Relaxed structures: P63/mmc Na3P(0001) on Cmcm SnSe(010)

5 cells of Na3P(0001) on 6 of SnSe(010), with [1-100] along [100]; the film is strained by +3.6% and +0.3% in the plane and −0.2% along its normal. The learned potential PET-MAD placed the film on the substrate, for up to three pairs of terminations. DFT then relaxed up to 6 Å on each side of the interface, with the rest of the substrate held and the rest of the film rigid, and the same atoms of each slab alone.

The interface (90 Na, 30 P, 48 Se and 48 Sn atoms), relaxed in r2SCAN+rVV10:
216
Lattice="0 8.5105 0 -12.6852 -4.2553 0 0 0 61.44" pbc="T T F"
Sn -11.764 -0.167 6.931
Sn -7.536 -0.167 6.931
Sn -3.308 -0.167 6.931
Sn -11.764 4.089 6.931
Sn -7.536 4.089 6.931
Sn -3.308 4.089 6.931
Se -9.493 -2.199 7.178
Se -9.493 2.057 7.178
Se -5.265 2.057 7.178
Se -1.036 2.057 7.178
Se -5.265 6.312 7.178
Se -1.036 6.312 7.178
Se -11.612 -0.076 9.632
Se -7.384 -0.076 9.632
Se -3.156 -0.076 9.632
Se -11.612 4.179 9.632
Se -7.384 4.179 9.632
Se -3.156 4.179 9.632
Sn -9.666 -2.316 9.88
Sn -9.666 1.94 9.88
Sn -5.438 1.939 9.88
Sn -1.209 1.94 9.88
Sn -5.438 6.195 9.88
Sn -1.209 6.195 9.88
Sn -11.628 -2.128 12.868
Sn -7.4 -2.128 12.868
Sn -11.628 2.128 12.868
Sn -7.4 2.128 12.868
Sn -3.171 2.128 12.868
Sn -3.171 6.383 12.868
Se -9.514 0 13.114
Se -5.285 0 13.114
Se -1.057 0 13.114
Se -9.514 4.255 13.114
Se -5.285 4.255 13.114
Se -1.057 4.255 13.114
Se -11.628 -2.128 15.574
Se -7.4 -2.128 15.574
Se -11.628 2.128 15.574
Se -7.4 2.128 15.574
Se -3.171 2.128 15.574
Se -3.171 6.383 15.574
Sn -9.514 0 15.82
Sn -5.285 0 15.82
Sn -1.057 0 15.82
Sn -9.514 4.255 15.82
Sn -5.285 4.255 15.82
Sn -1.057 4.255 15.82
Sn -11.628 0 18.737
Sn -7.4 0 18.737
Sn -3.171 0 18.737
Sn -11.628 4.255 18.737
Sn -7.4 4.255 18.737
Sn -3.171 4.255 18.737
Se -9.514 -2.128 18.983
Se -9.514 2.128 18.983
Se -5.285 2.128 18.983
Se -1.057 2.128 18.983
Se -5.285 6.383 18.983
Se -1.057 6.383 18.983
Se -11.628 0 21.443
Se -7.4 0 21.443
Se -3.171 0 21.443
Se -11.628 4.255 21.443
Se -7.4 4.255 21.443
Se -3.171 4.255 21.443
Sn -9.514 -2.128 21.689
Sn -9.514 2.128 21.689
Sn -5.285 2.128 21.689
Sn -1.057 2.128 21.689
Sn -5.285 6.383 21.689
Sn -1.057 6.383 21.689
Sn -3.055 5.723 24.451
Sn -11.563 1.565 24.576
Sn -11.549 -2.549 24.689
Sn -7.15 1.728 24.652
Sn -7.169 5.827 24.733
Se -9.333 -0.203 24.778
Sn -3.031 1.8 24.838
Se -0.944 3.994 24.82
Se -5.134 -0.18 24.886
Se -0.905 -0.193 24.899
Se -5.135 3.98 24.873
Se -9.389 4.056 24.876
Se -3.037 6.152 27.214
Se -11.509 1.87 27.329
Sn -9.315 -0.322 27.433
Se -7.213 -2.357 27.516
Se -11.466 -2.272 27.464
Sn -4.979 -0.487 27.528
Se -7.326 1.956 27.46
Sn -9.537 3.76 27.512
Sn -1.087 8.019 27.53
Se -2.981 1.851 27.605
Sn -0.934 3.782 28.064
Sn -5.52 3.868 28.399
Na -9.239 -2.616 29.74
Na -6.323 0.786 29.921
Na -0.034 1.093 29.886
Na -3.198 5.468 29.931
Na -11.004 0.8 29.988
Na -3.318 2.048 30.572
Na -8.498 2.615 30.683
Na -6.089 -2.005 31.014
P -5.813 3.637 31.043
P -0.886 3.737 30.956
Na -0.756 6.709 31.244
P -8.547 -0.364 31.445
P -3.51 -0.649 31.489
P -10.928 3.913 31.502
Na -11.08 -1.702 32.014
Na -5.848 0.847 32.763
Na -1.238 0.926 32.775
Na -8.539 5.132 32.765
Na -3.495 5.157 32.759
Na -10.428 1.393 32.912
Na -5.971 3.712 34.138
Na -0.788 3.918 34.083
Na -8.353 -0.526 34.245
Na -3.483 -0.575 34.271
Na -11.19 3.938 34.275
Na -11.017 -1.849 35.683
Na -5.942 -1.849 35.683
P -11.016 1.008 35.684
P -5.942 1.008 35.684
P -0.868 1.008 35.684
Na -8.479 2.406 35.683
Na -3.405 2.406 35.683
P -8.479 5.263 35.684
P -3.405 5.263 35.684
Na -0.868 6.661 35.683
Na -8.479 -0.449 37.159
Na -3.405 -0.449 37.159
Na -11.016 3.806 37.159
Na -5.942 3.806 37.159
Na -0.868 3.806 37.159
Na -11.016 0.974 38.565
Na -5.942 0.974 38.565
Na -0.868 0.974 38.565
Na -8.479 5.229 38.565
Na -3.405 5.229 38.565
Na -11.016 -1.882 40.04
Na -5.942 -1.882 40.04
P -8.479 -0.484 40.04
P -3.405 -0.484 40.04
Na -8.479 2.374 40.04
Na -3.405 2.374 40.04
P -11.016 3.771 40.04
P -5.942 3.771 40.04
P -0.868 3.771 40.04
Na -0.868 6.629 40.04
Na -11.016 0.973 41.516
Na -5.942 0.973 41.516
Na -0.868 0.973 41.516
Na -8.479 5.229 41.516
Na -3.405 5.228 41.516
Na -8.479 -0.45 42.922
Na -3.405 -0.45 42.922
Na -11.017 3.806 42.922
Na -5.942 3.806 42.922
Na -0.868 3.806 42.922
Na -11.017 -1.849 44.397
Na -5.942 -1.849 44.397
P -11.016 1.008 44.397
P -5.942 1.008 44.397
P -0.868 1.008 44.397
Na -8.479 2.406 44.397
Na -3.405 2.406 44.397
P -8.479 5.263 44.397
P -3.405 5.263 44.397
Na -0.868 6.661 44.397
Na -8.479 -0.449 45.873
Na -3.405 -0.449 45.873
Na -11.016 3.806 45.873
Na -5.942 3.806 45.873
Na -0.868 3.806 45.873
Na -11.016 0.974 47.278
Na -5.942 0.974 47.278
Na -0.868 0.974 47.278
Na -8.479 5.229 47.278
Na -3.405 5.229 47.278
Na -11.016 -1.882 48.753
Na -5.942 -1.882 48.753
P -8.479 -0.484 48.754
P -3.405 -0.484 48.754
Na -8.479 2.374 48.753
Na -3.405 2.374 48.753
P -11.016 3.771 48.754
P -5.942 3.771 48.754
P -0.868 3.771 48.754
Na -0.868 6.629 48.753
Na -11.03 0.979 50.236
Na -5.956 0.979 50.236
Na -0.882 0.979 50.236
Na -8.493 5.234 50.236
Na -3.419 5.234 50.236
Na -8.489 -0.445 51.6
Na -3.414 -0.446 51.6
Na -11.026 3.81 51.6
Na -5.952 3.81 51.6
Na -0.877 3.81 51.6
Na -11.017 -1.834 53.056
Na -5.943 -1.834 53.056
P -11.017 1.029 53.13
P -5.942 1.029 53.13
P -0.869 1.029 53.13
Na -8.48 2.421 53.056
Na -3.406 2.422 53.056
P -8.48 5.284 53.13
P -3.405 5.284 53.13
Na -0.869 6.677 53.056
Na -8.479 -0.446 54.537
Na -3.405 -0.447 54.537
Na -11.016 3.809 54.537
Na -5.942 3.809 54.537
Na -0.868 3.809 54.537

The strained slab of P63/mmc Na3P(0001) alone (90 Na and 30 P atoms), relaxed in r2SCAN+rVV10:
120
Lattice="0 8.5105 0 -12.6852 -4.2553 0 0 0 38.4" pbc="T T F"
Na -4.144 5.534 6.848
Na -0.121 1.303 6.873
Na -10.966 0.502 6.953
Na -5.942 0.634 6.972
Na -8.53 5.456 7
Na -0.912 6.619 8.007
Na -8.489 2.35 8.057
Na -3.331 2.363 8.069
P -8.468 -0.465 8.32
P -5.96 3.762 8.347
P -3.536 -0.544 8.374
P -0.715 3.726 8.381
P -10.987 3.806 8.37
Na -6.058 -1.921 8.916
Na -10.881 -1.9 9.007
Na -1.044 0.878 9.766
Na -5.941 1.145 9.83
Na -11.075 1.184 9.825
Na -3.18 5.181 9.759
Na -8.447 4.812 9.915
Na -8.481 -0.451 11.188
Na -3.492 -0.493 11.224
Na -0.797 3.743 11.231
Na -5.76 3.823 11.236
Na -11.141 3.834 11.255
Na -11.02 -1.853 12.698
Na -5.946 -1.853 12.698
P -11.02 1.005 12.699
P -5.946 1.005 12.699
P -0.872 1.005 12.699
Na -8.483 2.403 12.698
Na -3.409 2.403 12.698
P -8.483 5.26 12.699
P -3.409 5.26 12.699
Na -0.872 6.658 12.698
Na -8.483 -0.452 14.175
Na -3.409 -0.452 14.175
Na -11.02 3.803 14.175
Na -5.946 3.803 14.175
Na -0.872 3.803 14.175
Na -11.02 0.97 15.58
Na -5.946 0.97 15.58
Na -0.872 0.97 15.58
Na -8.483 5.226 15.58
Na -3.409 5.225 15.58
Na -11.02 -1.885 17.055
Na -5.946 -1.885 17.055
P -8.483 -0.487 17.056
P -3.409 -0.487 17.056
Na -8.483 2.37 17.055
Na -3.409 2.37 17.055
P -11.02 3.768 17.056
P -5.946 3.768 17.056
P -0.872 3.768 17.056
Na -0.872 6.626 17.055
Na -11.02 0.97 18.531
Na -5.946 0.97 18.531
Na -0.872 0.97 18.531
Na -8.483 5.225 18.531
Na -3.409 5.225 18.531
Na -8.483 -0.453 19.937
Na -3.409 -0.453 19.937
Na -11.02 3.802 19.937
Na -5.946 3.802 19.937
Na -0.872 3.802 19.937
Na -11.02 -1.853 21.412
Na -5.946 -1.853 21.412
P -11.02 1.005 21.412
P -5.946 1.005 21.412
P -0.872 1.005 21.412
Na -8.483 2.403 21.412
Na -3.409 2.403 21.412
P -8.483 5.26 21.412
P -3.409 5.26 21.412
Na -0.872 6.658 21.412
Na -8.483 -0.452 22.888
Na -3.409 -0.452 22.888
Na -11.02 3.803 22.888
Na -5.946 3.803 22.888
Na -0.872 3.803 22.888
Na -11.02 0.97 24.294
Na -5.946 0.97 24.294
Na -0.872 0.97 24.294
Na -8.483 5.226 24.294
Na -3.409 5.225 24.294
Na -11.02 -1.885 25.768
Na -5.946 -1.885 25.768
P -8.483 -0.487 25.769
P -3.409 -0.487 25.769
Na -8.483 2.37 25.768
Na -3.409 2.37 25.768
P -11.02 3.768 25.769
P -5.946 3.768 25.769
P -0.872 3.768 25.769
Na -0.872 6.626 25.768
Na -11.034 0.976 27.251
Na -5.96 0.976 27.251
Na -0.886 0.976 27.251
Na -8.497 5.231 27.251
Na -3.423 5.231 27.251
Na -8.492 -0.449 28.616
Na -3.418 -0.449 28.616
Na -11.03 3.806 28.616
Na -5.955 3.806 28.616
Na -0.881 3.806 28.616
Na -11.021 -1.837 30.071
Na -5.947 -1.837 30.071
P -11.021 1.026 30.146
P -5.946 1.026 30.146
P -0.872 1.026 30.146
Na -8.484 2.418 30.071
Na -3.409 2.418 30.071
P -8.483 5.281 30.146
P -3.409 5.281 30.146
Na -0.872 6.673 30.071
Na -8.483 -0.45 31.552
Na -3.409 -0.45 31.552
Na -11.02 3.805 31.552
Na -5.946 3.805 31.552
Na -0.872 3.805 31.552
